Relaxed structures from a DFT study of hexafluoroacetylacetone (enol) adsorbed on bare TiN(100)

They can include metastable forms and reference structures, such as a clean host or a free molecule. Learned potentials proposed many of the starting structures, and made any amorphous part.

A slab (C5F6H2N52O2Ti52), relaxed in r2SCAN+rVV10 with the first 52 atoms held:
119
Lattice="10.77 0 0 0 10.77 0 0 0 27" pbc="T T F"
N 0 0 5
Ti 2.071 0.414 5
N 4.142 0.828 5
Ti 6.213 1.243 5
N 8.285 1.657 5
Ti 10.356 2.071 5
N 1.657 2.485 5
Ti 3.728 2.9 5
N 5.799 3.314 5
Ti 7.87 3.728 5
N 9.941 4.142 5
Ti 1.243 4.557 5
N 3.314 4.971 5
Ti 5.385 5.385 5
N 7.456 5.799 5
Ti 9.527 6.213 5
N 0.828 6.628 5
Ti 2.9 7.042 5
N 4.971 7.456 5
Ti 7.042 7.87 5
N 9.113 8.285 5
Ti 0.414 8.699 5
N 2.485 9.113 5
Ti 4.557 9.527 5
N 6.628 9.941 5
Ti 8.699 10.356 5
Ti 0 0 7.112
N 2.071 0.414 7.112
Ti 4.142 0.828 7.112
N 6.213 1.243 7.112
Ti 8.285 1.657 7.112
N 10.356 2.071 7.112
Ti 1.657 2.485 7.112
N 3.728 2.9 7.112
Ti 5.799 3.314 7.112
N 7.87 3.728 7.112
Ti 9.941 4.142 7.112
N 1.243 4.557 7.112
Ti 3.314 4.971 7.112
N 5.385 5.385 7.112
Ti 7.456 5.799 7.112
N 9.527 6.213 7.112
Ti 0.828 6.628 7.112
N 2.9 7.042 7.112
Ti 4.971 7.456 7.112
N 7.042 7.87 7.112
Ti 9.113 8.285 7.112
N 0.414 8.699 7.112
Ti 2.485 9.113 7.112
N 4.557 9.527 7.112
Ti 6.628 9.941 7.112
N 8.699 10.356 7.112
N 10.768 0 9.247
Ti 2.083 0.416 9.228
N 4.146 0.829 9.245
Ti 6.218 1.241 9.204
Ti 10.342 2.065 9.224
N 1.656 2.484 9.246
Ti 3.738 2.883 9.232
N 5.799 3.312 9.239
Ti 7.868 3.703 9.22
N 9.941 4.139 9.24
Ti 1.244 4.555 9.226
N 3.316 4.968 9.242
Ti 5.387 5.379 9.224
N 7.455 5.796 9.243
Ti 9.525 6.212 9.227
N 0.827 6.628 9.241
Ti 2.898 7.046 9.226
N 4.971 7.458 9.24
Ti 7.04 7.88 9.223
N 9.109 8.29 9.245
Ti 0.411 8.701 9.229
N 2.485 9.116 9.247
Ti 4.561 9.548 9.222
N 6.626 9.941 9.248
Ti 8.681 10.372 9.238
N 8.287 1.655 9.266
Ti 10.764 0.002 11.241
N 6.224 1.256 11.194
Ti 1.668 2.482 11.239
Ti 9.938 4.139 11.232
Ti 3.316 4.971 11.234
Ti 7.453 5.798 11.239
Ti 0.828 6.629 11.235
Ti 4.972 7.448 11.23
Ti 9.106 8.283 11.237
Ti 2.493 9.121 11.248
Ti 5.793 3.312 11.268
N 7.871 3.739 11.295
N 4.547 9.507 11.302
Ti 6.611 9.935 11.314
N 2.076 0.413 11.379
Ti 4.157 0.834 11.361
Ti 8.28 1.66 11.437
N 10.357 2.074 11.368
N 3.72 2.904 11.373
N 1.243 4.558 11.377
N 5.384 5.382 11.378
N 9.526 6.21 11.376
N 2.899 7.042 11.377
N 7.037 7.868 11.376
N 0.411 8.697 11.379
N 8.699 10.352 11.385
O 7.877 1.792 13.4
O 6.162 10.443 13.414
C 5.062 0.644 13.495
H 6.961 0.15 13.718
C 6.801 2.461 13.826
C 5.521 1.978 13.886
F 8.01 4.547 13.956
F 3.54 9.667 14.067
H 4.776 2.618 14.342
C 4.06 0.094 14.469
F 3.014 0.942 14.598
C 7.115 3.735 14.587
F 6.025 4.49 14.818
F 4.537 10.64 15.712
F 7.671 3.451 15.777

A slab (C5F6H2N52O2Ti52), relaxed in r2SCAN+rVV10 with the first 52 atoms held:
119
Lattice="10.77 0 0 0 10.77 0 0 0 27" pbc="T T F"
N 0 0 5
Ti 2.071 0.414 5
N 4.142 0.828 5
Ti 6.213 1.243 5
N 8.285 1.657 5
Ti 10.356 2.071 5
N 1.657 2.485 5
Ti 3.728 2.9 5
N 5.799 3.314 5
Ti 7.87 3.728 5
N 9.941 4.142 5
Ti 1.243 4.557 5
N 3.314 4.971 5
Ti 5.385 5.385 5
N 7.456 5.799 5
Ti 9.527 6.213 5
N 0.828 6.628 5
Ti 2.9 7.042 5
N 4.971 7.456 5
Ti 7.042 7.87 5
N 9.113 8.285 5
Ti 0.414 8.699 5
N 2.485 9.113 5
Ti 4.557 9.527 5
N 6.628 9.941 5
Ti 8.699 10.356 5
Ti 0 0 7.112
N 2.071 0.414 7.112
Ti 4.142 0.828 7.112
N 6.213 1.243 7.112
Ti 8.285 1.657 7.112
N 10.356 2.071 7.112
Ti 1.657 2.485 7.112
N 3.728 2.9 7.112
Ti 5.799 3.314 7.112
N 7.87 3.728 7.112
Ti 9.941 4.142 7.112
N 1.243 4.557 7.112
Ti 3.314 4.971 7.112
N 5.385 5.385 7.112
Ti 7.456 5.799 7.112
N 9.527 6.213 7.112
Ti 0.828 6.628 7.112
N 2.9 7.042 7.112
Ti 4.971 7.456 7.112
N 7.042 7.87 7.112
Ti 9.113 8.285 7.112
N 0.414 8.699 7.112
Ti 2.485 9.113 7.112
N 4.557 9.527 7.112
Ti 6.628 9.941 7.112
N 8.699 10.356 7.112
N 0.003 0 9.246
Ti 2.074 0.4 9.227
N 4.141 0.829 9.247
Ti 6.212 1.244 9.227
N 8.284 1.659 9.241
Ti 10.356 2.074 9.227
N 1.657 2.486 9.246
Ti 3.724 2.91 9.223
N 5.796 3.316 9.244
Ti 7.868 3.73 9.228
N 9.946 4.146 9.244
Ti 1.258 4.574 9.235
Ti 5.362 5.386 9.228
N 7.453 5.801 9.242
Ti 9.537 6.216 9.222
N 0.829 6.629 9.249
Ti 2.898 7.04 9.203
N 4.969 7.456 9.243
Ti 7.035 7.869 9.218
N 9.116 8.287 9.239
Ti 0.438 8.695 9.222
N 2.487 9.11 9.247
Ti 4.54 9.516 9.233
N 6.624 9.941 9.241
Ti 8.703 10.36 9.226
N 3.312 4.967 9.26
Ti 4.139 0.819 11.24
Ti 8.285 1.658 11.236
Ti 1.656 2.487 11.238
Ti 5.795 3.323 11.242
Ti 9.942 4.149 11.236
Ti 7.462 5.809 11.234
N 2.913 7.028 11.19
Ti 9.106 8.287 11.227
Ti 6.627 9.939 11.231
Ti 0.009 10.763 11.247
N 5.399 5.385 11.325
Ti 0.818 6.651 11.316
Ti 4.969 7.452 11.272
N 0.396 8.71 11.307
N 2.071 0.408 11.379
N 6.215 1.243 11.378
N 10.354 2.074 11.377
N 3.728 2.895 11.363
N 7.869 3.731 11.377
N 1.232 4.553 11.376
Ti 3.299 4.962 11.414
N 9.525 6.221 11.377
N 7.042 7.876 11.359
Ti 2.497 9.097 11.372
N 4.562 9.532 11.375
N 8.699 10.358 11.377
O 3.321 5.32 13.394
O 1.335 7.095 13.414
C 2.341 8.167 13.498
H 1.802 6.275 13.688
C 4.06 6.338 13.828
C 3.663 7.644 13.889
F 0.637 9.712 14.116
F 5.729 4.674 14.173
F 6.407 6.738 14.154
H 4.344 8.352 14.351
C 5.365 5.93 14.494
C 1.829 9.167 14.493
F 2.702 10.194 14.616
F 1.62 8.685 15.737
F 5.281 5.974 15.835

A slab (C5F6H2N52O2Ti52), relaxed in r2SCAN+rVV10 with the first 52 atoms held:
119
Lattice="10.77 0 0 0 10.77 0 0 0 27" pbc="T T F"
N 0 0 5
Ti 2.071 0.414 5
N 4.142 0.828 5
Ti 6.213 1.243 5
N 8.285 1.657 5
Ti 10.356 2.071 5
N 1.657 2.485 5
Ti 3.728 2.9 5
N 5.799 3.314 5
Ti 7.87 3.728 5
N 9.941 4.142 5
Ti 1.243 4.557 5
N 3.314 4.971 5
Ti 5.385 5.385 5
N 7.456 5.799 5
Ti 9.527 6.213 5
N 0.828 6.628 5
Ti 2.9 7.042 5
N 4.971 7.456 5
Ti 7.042 7.87 5
N 9.113 8.285 5
Ti 0.414 8.699 5
N 2.485 9.113 5
Ti 4.557 9.527 5
N 6.628 9.941 5
Ti 8.699 10.356 5
Ti 0 0 7.112
N 2.071 0.414 7.112
Ti 4.142 0.828 7.112
N 6.213 1.243 7.112
Ti 8.285 1.657 7.112
N 10.356 2.071 7.112
Ti 1.657 2.485 7.112
N 3.728 2.9 7.112
Ti 5.799 3.314 7.112
N 7.87 3.728 7.112
Ti 9.941 4.142 7.112
N 1.243 4.557 7.112
Ti 3.314 4.971 7.112
N 5.385 5.385 7.112
Ti 7.456 5.799 7.112
N 9.527 6.213 7.112
Ti 0.828 6.628 7.112
N 2.9 7.042 7.112
Ti 4.971 7.456 7.112
N 7.042 7.87 7.112
Ti 9.113 8.285 7.112
N 0.414 8.699 7.112
Ti 2.485 9.113 7.112
N 4.557 9.527 7.112
Ti 6.628 9.941 7.112
N 8.699 10.356 7.112
N -0.001 0 9.246
Ti 2.086 0.417 9.227
N 4.146 0.83 9.247
Ti 6.216 1.241 9.203
Ti 10.345 2.067 9.223
N 1.657 2.485 9.247
Ti 3.739 2.882 9.233
N 5.8 3.313 9.243
Ti 7.869 3.705 9.229
N 9.94 4.139 9.244
Ti 1.241 4.555 9.227
N 3.315 4.967 9.241
Ti 5.387 5.378 9.218
N 7.454 5.796 9.242
Ti 9.525 6.211 9.228
N 0.826 6.628 9.241
Ti 2.896 7.047 9.226
N 4.969 7.459 9.239
Ti 7.039 7.88 9.223
N 9.109 8.289 9.244
Ti 0.411 8.699 9.227
N 2.485 9.116 9.246
Ti 4.56 9.551 9.222
N 6.626 9.942 9.248
Ti 8.681 10.371 9.235
N 8.288 1.655 9.26
Ti 10.769 0 11.238
N 6.227 1.256 11.191
Ti 1.667 2.483 11.24
Ti 9.932 4.138 11.242
Ti 3.316 4.97 11.231
Ti 7.446 5.805 11.235
Ti 0.828 6.628 11.236
Ti 4.968 7.45 11.227
Ti 9.106 8.285 11.236
Ti 2.493 9.123 11.247
Ti 5.803 3.313 11.272
N 7.87 3.743 11.327
N 4.545 9.51 11.307
Ti 6.604 9.932 11.316
N 2.078 0.414 11.379
Ti 4.158 0.84 11.372
Ti 8.293 1.642 11.414
N 10.361 2.071 11.363
N 3.723 2.906 11.376
N 1.242 4.558 11.378
N 5.379 5.386 11.359
N 9.525 6.212 11.377
N 2.897 7.042 11.377
N 7.034 7.869 11.377
N 0.411 8.697 11.377
N 8.702 10.345 11.376
O 7.938 1.664 13.393
O 6.158 10.449 13.414
C 5.088 0.688 13.499
H 6.978 0.139 13.694
C 6.921 2.402 13.831
C 5.615 2.009 13.892
F 6.543 4.76 14.125
F 3.54 9.756 14.116
F 8.596 4.054 14.189
H 4.91 2.69 14.357
C 4.088 0.176 14.494
C 7.331 3.711 14.491
F 3.062 1.051 14.619
F 4.572 10.735 15.737
F 7.259 3.643 15.831

A slab (C5F6H2N52O2Ti52), relaxed in r2SCAN+rVV10 with the first 52 atoms held:
119
Lattice="10.77 0 0 0 10.77 0 0 0 27" pbc="T T F"
N 0 0 5
Ti 2.071 0.414 5
N 4.142 0.828 5
Ti 6.213 1.243 5
N 8.285 1.657 5
Ti 10.356 2.071 5
N 1.657 2.485 5
Ti 3.728 2.9 5
N 5.799 3.314 5
Ti 7.87 3.728 5
N 9.941 4.142 5
Ti 1.243 4.557 5
N 3.314 4.971 5
Ti 5.385 5.385 5
N 7.456 5.799 5
Ti 9.527 6.213 5
N 0.828 6.628 5
Ti 2.9 7.042 5
N 4.971 7.456 5
Ti 7.042 7.87 5
N 9.113 8.285 5
Ti 0.414 8.699 5
N 2.485 9.113 5
Ti 4.557 9.527 5
N 6.628 9.941 5
Ti 8.699 10.356 5
Ti 0 0 7.112
N 2.071 0.414 7.112
Ti 4.142 0.828 7.112
N 6.213 1.243 7.112
Ti 8.285 1.657 7.112
N 10.356 2.071 7.112
Ti 1.657 2.485 7.112
N 3.728 2.9 7.112
Ti 5.799 3.314 7.112
N 7.87 3.728 7.112
Ti 9.941 4.142 7.112
N 1.243 4.557 7.112
Ti 3.314 4.971 7.112
N 5.385 5.385 7.112
Ti 7.456 5.799 7.112
N 9.527 6.213 7.112
Ti 0.828 6.628 7.112
N 2.9 7.042 7.112
Ti 4.971 7.456 7.112
N 7.042 7.87 7.112
Ti 9.113 8.285 7.112
N 0.414 8.699 7.112
Ti 2.485 9.113 7.112
N 4.557 9.527 7.112
Ti 6.628 9.941 7.112
N 8.699 10.356 7.112
N 0.003 -0.001 9.24
Ti 2.081 0.418 9.226
Ti 6.203 1.254 9.228
N 8.281 1.655 9.241
Ti 10.353 2.069 9.22
N 1.662 2.488 9.241
Ti 3.75 2.912 9.223
Ti 7.847 3.719 9.22
N 9.941 4.141 9.237
Ti 1.262 4.566 9.223
N 3.314 4.972 9.247
Ti 5.368 5.367 9.215
N 7.456 5.797 9.232
Ti 9.541 6.216 9.22
N 0.832 6.628 9.238
Ti 2.905 7.03 9.218
Ti 7.032 7.866 9.231
N 9.112 8.283 9.239
Ti 0.419 8.695 9.23
N 2.489 9.113 9.245
Ti 4.557 9.525 9.24
N 6.624 9.942 9.247
Ti 8.695 10.353 9.226
N 4.143 0.83 9.253
N 5.8 3.312 9.269
N 4.971 7.452 9.263
Ti 0.004 0 11.232
Ti 8.281 1.657 11.233
Ti 1.653 2.479 11.226
Ti 9.95 4.14 11.222
Ti 7.481 5.798 11.21
Ti 9.111 8.283 11.233
Ti 2.495 9.115 11.242
Ti 6.621 9.926 11.24
Ti 4.144 0.837 11.283
N 6.223 1.238 11.348
N 3.716 2.902 11.311
N 5.404 5.382 11.253
Ti 0.819 6.63 11.265
N 2.89 7.068 11.269
Ti 4.978 7.439 11.311
N 2.063 0.417 11.371
N 10.353 2.069 11.375
Ti 5.802 3.333 11.444
N 7.88 3.731 11.359
N 1.239 4.546 11.357
Ti 3.269 4.984 11.363
N 9.529 6.209 11.373
N 7.048 7.859 11.391
N 0.413 8.703 11.375
N 4.558 9.521 11.387
N 8.699 10.353 11.378
O 5.596 3.52 13.391
H 5.422 5.78 13.528
C 3.495 5.666 13.573
F 1.182 6.393 13.582
O 4.729 6.454 13.598
F 4.163 1.067 13.656
F 2.722 7.892 13.956
C 4.48 3.411 14.097
C 3.521 4.36 14.234
C 2.453 6.589 14.152
C 4.29 2.046 14.679
H 2.642 4.092 14.809
F 5.339 1.623 15.387
F 3.192 1.9 15.418
F 2.219 6.445 15.467

A slab (C5F6H2N52O2Ti52), relaxed in r2SCAN+rVV10 with the first 52 atoms held:
119
Lattice="10.77 0 0 0 10.77 0 0 0 27" pbc="T T F"
N 0 0 5
Ti 2.071 0.414 5
N 4.142 0.828 5
Ti 6.213 1.243 5
N 8.285 1.657 5
Ti 10.356 2.071 5
N 1.657 2.485 5
Ti 3.728 2.9 5
N 5.799 3.314 5
Ti 7.87 3.728 5
N 9.941 4.142 5
Ti 1.243 4.557 5
N 3.314 4.971 5
Ti 5.385 5.385 5
N 7.456 5.799 5
Ti 9.527 6.213 5
N 0.828 6.628 5
Ti 2.9 7.042 5
N 4.971 7.456 5
Ti 7.042 7.87 5
N 9.113 8.285 5
Ti 0.414 8.699 5
N 2.485 9.113 5
Ti 4.557 9.527 5
N 6.628 9.941 5
Ti 8.699 10.356 5
Ti 0 0 7.112
N 2.071 0.414 7.112
Ti 4.142 0.828 7.112
N 6.213 1.243 7.112
Ti 8.285 1.657 7.112
N 10.356 2.071 7.112
Ti 1.657 2.485 7.112
N 3.728 2.9 7.112
Ti 5.799 3.314 7.112
N 7.87 3.728 7.112
Ti 9.941 4.142 7.112
N 1.243 4.557 7.112
Ti 3.314 4.971 7.112
N 5.385 5.385 7.112
Ti 7.456 5.799 7.112
N 9.527 6.213 7.112
Ti 0.828 6.628 7.112
N 2.9 7.042 7.112
Ti 4.971 7.456 7.112
N 7.042 7.87 7.112
Ti 9.113 8.285 7.112
N 0.414 8.699 7.112
Ti 2.485 9.113 7.112
N 4.557 9.527 7.112
Ti 6.628 9.941 7.112
N 8.699 10.356 7.112
N 0.001 0 9.238
Ti 2.066 0.44 9.211
N 4.138 0.833 9.237
Ti 6.207 1.244 9.221
N 8.29 1.66 9.24
Ti 10.379 2.088 9.223
Ti 3.697 2.91 9.23
N 5.793 3.314 9.245
Ti 7.878 3.729 9.222
N 9.946 4.144 9.245
N 3.312 4.969 9.243
Ti 5.373 5.38 9.218
N 7.461 5.799 9.236
Ti 9.557 6.21 9.226
Ti 2.88 7.021 9.222
N 4.968 7.454 9.235
Ti 7.05 7.873 9.22
N 9.117 8.283 9.239
Ti 0.416 8.682 9.225
N 2.484 9.114 9.24
Ti 4.558 9.526 9.222
N 6.627 9.943 9.235
Ti 8.697 10.359 9.223
N 1.655 2.489 9.275
Ti 1.248 4.548 9.251
N 0.831 6.62 9.273
Ti 0 0.003 11.223
Ti 4.139 0.833 11.227
Ti 8.275 1.654 11.226
Ti 5.807 3.319 11.238
Ti 7.454 5.801 11.221
Ti 4.984 7.461 11.219
Ti 9.113 8.287 11.233
Ti 2.488 9.11 11.221
Ti 6.626 9.943 11.229
N 2.075 0.396 11.321
N 10.337 2.062 11.338
Ti 9.932 4.139 11.272
N 1.243 4.54 11.335
Ti 3.333 4.969 11.299
N 5.404 5.392 11.334
N 9.518 6.22 11.343
N 2.914 7.068 11.311
N 6.212 1.242 11.376
N 3.738 2.899 11.359
N 7.859 3.726 11.353
Ti 0.813 6.639 11.406
N 7.044 7.873 11.376
N 0.413 8.708 11.366
N 4.557 9.529 11.375
N 8.696 10.359 11.375
Ti 1.651 2.474 11.524
F 1.621 2.311 13.338
H 2.629 6.173 13.414
O 3.392 5.522 13.467
O 1.015 6.474 13.452
F 9.587 4.299 13.618
F 5.137 3.634 14.277
C 0.751 5.498 14.311
C 3.013 4.619 14.446
F 9.286 6.299 14.432
C 10.069 5.227 14.566
C 3.921 3.71 14.812
C 1.649 4.653 14.872
H 1.312 3.897 15.564
F 3.711 2.738 15.67
F 9.811 4.661 15.742

A slab (C5F6H2N52O2Ti52), relaxed in rev-vdW-DF2 with the first 52 atoms held:
119
Lattice="10.7851 0 0 0 10.7851 0 0 0 27.0378" pbc="T T F"
N 0 0 5.007
Ti 2.074 0.415 5.007
N 4.148 0.829 5.007
Ti 6.222 1.245 5.007
N 8.297 1.659 5.007
Ti 10.37 2.074 5.007
N 1.659 2.489 5.007
Ti 3.733 2.904 5.007
N 5.807 3.319 5.007
Ti 7.881 3.733 5.007
N 9.955 4.148 5.007
Ti 1.245 4.563 5.007
N 3.319 4.978 5.007
Ti 5.393 5.393 5.007
N 7.466 5.807 5.007
Ti 9.54 6.222 5.007
N 0.829 6.637 5.007
Ti 2.904 7.052 5.007
N 4.978 7.466 5.007
Ti 7.052 7.881 5.007
N 9.126 8.297 5.007
Ti 0.415 8.711 5.007
N 2.489 9.126 5.007
Ti 4.563 9.54 5.007
N 6.637 9.955 5.007
Ti 8.711 10.37 5.007
Ti 0 0 7.122
N 2.074 0.415 7.122
Ti 4.148 0.829 7.122
N 6.222 1.245 7.122
Ti 8.297 1.659 7.122
N 10.37 2.074 7.122
Ti 1.659 2.489 7.122
N 3.733 2.904 7.122
Ti 5.807 3.319 7.122
N 7.881 3.733 7.122
Ti 9.955 4.148 7.122
N 1.245 4.563 7.122
Ti 3.319 4.978 7.122
N 5.393 5.393 7.122
Ti 7.466 5.807 7.122
N 9.54 6.222 7.122
Ti 0.829 6.637 7.122
N 2.904 7.052 7.122
Ti 4.978 7.466 7.122
N 7.052 7.881 7.122
Ti 9.126 8.297 7.122
N 0.415 8.711 7.122
Ti 2.489 9.126 7.122
N 4.563 9.54 7.122
Ti 6.637 9.955 7.122
N 8.711 10.37 7.122
Ti 2.087 0.417 9.237
Ti 6.225 1.243 9.215
Ti 10.356 2.068 9.233
Ti 3.744 2.887 9.241
Ti 7.879 3.708 9.23
Ti 1.245 4.562 9.234
Ti 5.395 5.386 9.232
Ti 9.538 6.221 9.234
Ti 2.901 7.056 9.233
Ti 7.05 7.891 9.232
Ti 0.412 8.713 9.236
Ti 4.567 9.562 9.232
Ti 8.692 10.387 9.247
N 10.783 0.001 9.26
N 4.151 0.83 9.256
N 8.298 1.658 9.278
N 1.658 2.488 9.259
N 5.807 3.317 9.252
N 9.954 4.146 9.252
N 3.32 4.975 9.255
N 7.465 5.804 9.255
N 0.828 6.638 9.254
N 4.977 7.469 9.252
N 9.122 8.302 9.258
N 2.489 9.129 9.258
N 6.635 9.956 9.259
N 6.231 1.258 11.213
Ti 9.953 4.146 11.246
Ti 3.32 4.978 11.247
Ti 7.464 5.808 11.25
Ti 0.829 6.638 11.248
Ti 4.977 7.459 11.243
Ti 10.781 0.001 11.254
Ti 1.668 2.487 11.252
Ti 5.801 3.318 11.283
N 7.882 3.746 11.313
Ti 9.12 8.295 11.25
Ti 2.495 9.133 11.26
N 4.554 9.521 11.321
Ti 6.62 9.946 11.327
N 2.078 0.414 11.393
Ti 4.16 0.835 11.369
Ti 8.293 1.663 11.445
N 10.372 2.077 11.383
N 3.725 2.909 11.388
N 1.245 4.565 11.391
N 5.391 5.39 11.391
N 9.54 6.22 11.388
N 2.902 7.052 11.39
N 7.047 7.879 11.39
N 0.412 8.71 11.392
N 8.711 10.366 11.399
O 7.881 1.792 13.42
O 6.189 10.466 13.438
C 5.075 0.642 13.522
H 6.999 0.192 13.704
C 6.802 2.478 13.841
C 5.517 1.986 13.899
F 8.041 4.561 14.001
F 3.56 9.655 14.104
H 4.76 2.626 14.355
C 4.07 0.085 14.499
F 3.007 0.931 14.623
C 7.114 3.75 14.614
F 6.016 4.521 14.823
F 7.642 3.455 15.827
F 4.551 10.66 15.757

A slab (C5F6H2N52O2Ti52), relaxed in vdW-DF2 with the first 52 atoms held:
119
Lattice="11.0371 0 0 0 11.0371 0 0 0 27.6696" pbc="T T F"
N 0 0 5.124
Ti 2.122 0.424 5.124
N 4.245 0.849 5.124
Ti 6.367 1.274 5.124
N 8.491 1.698 5.124
Ti 10.613 2.122 5.124
N 1.698 2.547 5.124
Ti 3.821 2.972 5.124
N 5.943 3.396 5.124
Ti 8.065 3.821 5.124
N 10.188 4.245 5.124
Ti 1.274 4.67 5.124
N 3.396 5.094 5.124
Ti 5.519 5.519 5.124
N 7.641 5.943 5.124
Ti 9.763 6.367 5.124
N 0.849 6.792 5.124
Ti 2.972 7.217 5.124
N 5.094 7.641 5.124
Ti 7.217 8.065 5.124
N 9.339 8.491 5.124
Ti 0.424 8.915 5.124
N 2.547 9.339 5.124
Ti 4.67 9.763 5.124
N 6.792 10.188 5.124
Ti 8.915 10.613 5.124
Ti 0 0 7.288
N 2.122 0.424 7.288
Ti 4.245 0.849 7.288
N 6.367 1.274 7.288
Ti 8.491 1.698 7.288
N 10.613 2.122 7.288
Ti 1.698 2.547 7.288
N 3.821 2.972 7.288
Ti 5.943 3.396 7.288
N 8.065 3.821 7.288
Ti 10.188 4.245 7.288
N 1.274 4.67 7.288
Ti 3.396 5.094 7.288
N 5.519 5.519 7.288
Ti 7.641 5.943 7.288
N 9.763 6.367 7.288
Ti 0.849 6.792 7.288
N 2.972 7.217 7.288
Ti 5.094 7.641 7.288
N 7.217 8.065 7.288
Ti 9.339 8.491 7.288
N 0.424 8.915 7.288
Ti 2.547 9.339 7.288
N 4.67 9.763 7.288
Ti 6.792 10.188 7.288
N 8.915 10.613 7.288
Ti 6.377 1.268 9.45
Ti 5.52 5.515 9.444
Ti 7.214 8.083 9.449
N 11.036 0.001 9.49
Ti 2.142 0.427 9.46
N 4.249 0.851 9.482
N 8.494 1.695 9.498
Ti 10.59 2.115 9.457
N 1.696 2.544 9.49
Ti 3.831 2.943 9.459
N 5.943 3.396 9.47
Ti 8.072 3.782 9.452
N 10.189 4.241 9.48
Ti 1.274 4.667 9.453
N 3.397 5.09 9.481
N 7.64 5.941 9.48
Ti 9.763 6.363 9.451
N 0.847 6.793 9.48
Ti 2.967 7.225 9.451
N 5.093 7.644 9.477
N 9.335 8.497 9.486
Ti 0.421 8.917 9.455
N 2.546 9.344 9.484
Ti 4.674 9.796 9.456
N 6.791 10.187 9.483
Ti 8.89 10.641 9.465
Ti 11.028 0.003 11.524
N 6.375 1.294 11.481
Ti 1.714 2.542 11.525
Ti 5.935 3.414 11.519
Ti 10.182 4.239 11.517
Ti 3.394 5.093 11.514
Ti 7.638 5.952 11.512
Ti 0.85 6.793 11.518
Ti 5.089 7.628 11.508
Ti 9.338 8.487 11.517
Ti 2.553 9.351 11.53
N 10.609 2.124 11.643
N 8.062 3.835 11.574
N 1.274 4.67 11.646
N 5.518 5.518 11.643
N 9.762 6.365 11.643
N 2.97 7.215 11.644
N 7.212 8.063 11.647
N 0.422 8.912 11.647
N 4.657 9.741 11.563
Ti 6.78 10.167 11.599
N 2.131 0.424 11.653
Ti 4.27 0.859 11.67
N 3.819 2.975 11.653
N 8.917 10.608 11.652
Ti 8.478 1.69 11.792
O 8.084 1.783 13.741
O 6.248 10.588 13.757
C 5.182 0.61 13.901
C 7.011 2.377 14.314
H 7.006 10.847 14.314
C 5.728 1.895 14.387
F 8.204 4.501 14.439
F 3.568 9.9 14.398
C 4.15 0.047 14.857
H 5.018 2.512 14.923
F 3.112 0.942 15.038
C 7.376 3.616 15.129
F 6.285 4.354 15.527
F 4.625 10.774 16.121
F 8.073 3.277 16.266

A slab (C5F6H2N52O2Ti52), relaxed in rev-vdW-DF2 with the first 52 atoms held:
119
Lattice="10.7851 0 0 0 10.7851 0 0 0 27.0378" pbc="T T F"
N 0 0 5.007
Ti 2.074 0.415 5.007
N 4.148 0.829 5.007
Ti 6.222 1.245 5.007
N 8.297 1.659 5.007
Ti 10.37 2.074 5.007
N 1.659 2.489 5.007
Ti 3.733 2.904 5.007
N 5.807 3.319 5.007
Ti 7.881 3.733 5.007
N 9.955 4.148 5.007
Ti 1.245 4.563 5.007
N 3.319 4.978 5.007
Ti 5.393 5.393 5.007
N 7.466 5.807 5.007
Ti 9.54 6.222 5.007
N 0.829 6.637 5.007
Ti 2.904 7.052 5.007
N 4.978 7.466 5.007
Ti 7.052 7.881 5.007
N 9.126 8.297 5.007
Ti 0.415 8.711 5.007
N 2.489 9.126 5.007
Ti 4.563 9.54 5.007
N 6.637 9.955 5.007
Ti 8.711 10.37 5.007
Ti 0 0 7.122
N 2.074 0.415 7.122
Ti 4.148 0.829 7.122
N 6.222 1.245 7.122
Ti 8.297 1.659 7.122
N 10.37 2.074 7.122
Ti 1.659 2.489 7.122
N 3.733 2.904 7.122
Ti 5.807 3.319 7.122
N 7.881 3.733 7.122
Ti 9.955 4.148 7.122
N 1.245 4.563 7.122
Ti 3.319 4.978 7.122
N 5.393 5.393 7.122
Ti 7.466 5.807 7.122
N 9.54 6.222 7.122
Ti 0.829 6.637 7.122
N 2.904 7.052 7.122
Ti 4.978 7.466 7.122
N 7.052 7.881 7.122
Ti 9.126 8.297 7.122
N 0.415 8.711 7.122
Ti 2.489 9.126 7.122
N 4.563 9.54 7.122
Ti 6.637 9.955 7.122
N 8.711 10.37 7.122
Ti 2.069 0.441 9.22
Ti 6.216 1.245 9.229
Ti 10.394 2.09 9.232
Ti 3.702 2.914 9.24
Ti 7.889 3.734 9.229
Ti 5.38 5.388 9.228
N 7.471 5.808 9.248
Ti 9.569 6.22 9.235
Ti 2.884 7.03 9.233
N 4.974 7.464 9.248
Ti 7.059 7.884 9.228
Ti 0.417 8.694 9.233
Ti 4.564 9.539 9.23
N 6.637 9.957 9.248
Ti 8.709 10.373 9.231
N 0.001 0 9.251
N 4.144 0.835 9.251
N 8.301 1.662 9.252
N 1.657 2.493 9.288
N 5.801 3.318 9.256
N 9.96 4.15 9.259
Ti 1.251 4.555 9.26
N 3.316 4.976 9.256
N 0.832 6.629 9.283
N 9.129 8.295 9.252
N 2.488 9.127 9.253
Ti -0.001 0.001 11.237
Ti 4.146 0.833 11.241
Ti 8.288 1.656 11.239
Ti 5.817 3.322 11.247
Ti 7.464 5.81 11.234
Ti 4.989 7.471 11.234
Ti 9.124 8.299 11.246
Ti 2.492 9.124 11.235
Ti 6.635 9.957 11.243
N 2.077 0.397 11.337
Ti 9.944 4.146 11.281
Ti 3.338 4.975 11.316
N 2.918 7.077 11.329
N 6.221 1.244 11.389
N 10.352 2.066 11.354
N 3.745 2.903 11.374
N 7.871 3.732 11.367
N 1.243 4.547 11.351
N 5.411 5.398 11.352
N 9.531 6.229 11.356
Ti 0.812 6.649 11.415
N 7.054 7.884 11.39
N 0.413 8.722 11.379
N 4.563 9.542 11.389
N 8.708 10.373 11.389
Ti 1.653 2.477 11.535
F 1.628 2.327 13.361
H 2.603 6.182 13.432
O 3.378 5.524 13.503
O 1.01 6.497 13.47
F 9.539 4.359 13.692
F 5.147 3.679 14.433
C 0.727 5.54 14.357
C 2.997 4.655 14.52
F 9.283 6.396 14.482
C 10.051 5.299 14.627
C 3.915 3.771 14.949
C 1.626 4.701 14.941
H 1.287 3.965 15.665
F 9.791 4.756 15.826
F 3.697 2.839 15.864
